Relaxed crystal structures

CaNiO2 (Fd-3m), relaxed in r2SCAN+U:
{"group": "Fd-3m", "origin": 2, "cell": {"a": 8.938}, "sites": [["Ca", "16c", 0, 0, 0], ["Ni", "16d", 0.5, 0.5, 0.5], ["O", "32e", 0.2589, 0.2589, 0.2589]]}

GdNi3O6 (C2/m), relaxed in r2SCAN+U:
{"group": "C2/m", "cell": {"a": 5.199, "b": 8.332, "c": 5.7, "beta": 110.19}, "sites": [["Gd", "2b", 0, 0.5, 0], ["Ni", "2c", 0, 0, 0.5], ["Ni", "4h", 0, 0.669, 0.5], ["O", "4i", 0.2901, 0, 0.3062], ["O", "8j", 0.2803, 0.3352, 0.3043]]}

GdNi3O6 (P21/c), relaxed in r2SCAN+U:
{"group": "P2_1/c", "cell": {"a": 5.653, "b": 8.735, "c": 4.964, "beta": 107.18}, "sites": [["Gd", "2c", 0, 0.5, 0], ["Ni", "2b", 0.5, 0, 0], ["Ni", "4e", 0.4988, 0.6658, -0.0047], ["O", "4e", 0.2968, 0.0133, 0.2744], ["O", "4e", 0.3181, 0.3474, 0.2644], ["O", "4e", 0.3145, 0.6679, 0.2582]]}

Ni2AlO4 (Fd-3m), relaxed in r2SCAN+U:
{"group": "Fd-3m", "origin": 2, "cell": {"a": 8.126}, "sites": [["Ni", "16c", 0, 0, 0], ["Al", "8b", 0.375, 0.375, 0.375], ["O", "32e", 0.2475, 0.2475, 0.2475]]}

CdNiO2 (Fd-3m), relaxed in r2SCAN+U:
{"group": "Fd-3m", "origin": 2, "cell": {"a": 8.898}, "sites": [["Cd", "16c", 0, 0, 0], ["Ni", "16d", 0.5, 0.5, 0.5], ["O", "32e", 0.2607, 0.2607, 0.2607]]}

Ni3V2O6 (P-1), relaxed in r2SCAN+U:
{"group": "P-1", "cell": {"a": 5.093, "b": 5.104, "c": 5.118, "alpha": 60.21, "beta": 71.3, "gamma": 79.62}, "sites": [["Ni", "1a", 0, 0, 0], ["Ni", "2i", 0.0053, 0.3156, 0.3412], ["V", "2i", 0.4993, 0.3326, 0.8266], ["O", "2i", 0.2462, 0.3527, 0.5938], ["O", "2i", 0.2486, 0.9913, 0.2341], ["O", "2i", 0.2503, 0.6319, 0.9518]]}

CaNiO2 (Pmmn), relaxed in r2SCAN+U:
{"group": "Pmmn", "origin": 2, "cell": {"a": 3.177, "b": 3.968, "c": 7.475}, "sites": [["Ca", "2a", 0.25, 0.25, 0.162], ["Ni", "2a", 0.25, 0.25, 0.5952], ["O", "2a", 0.25, 0.25, 0.8581], ["O", "2b", 0.25, 0.75, 0.5868]]}
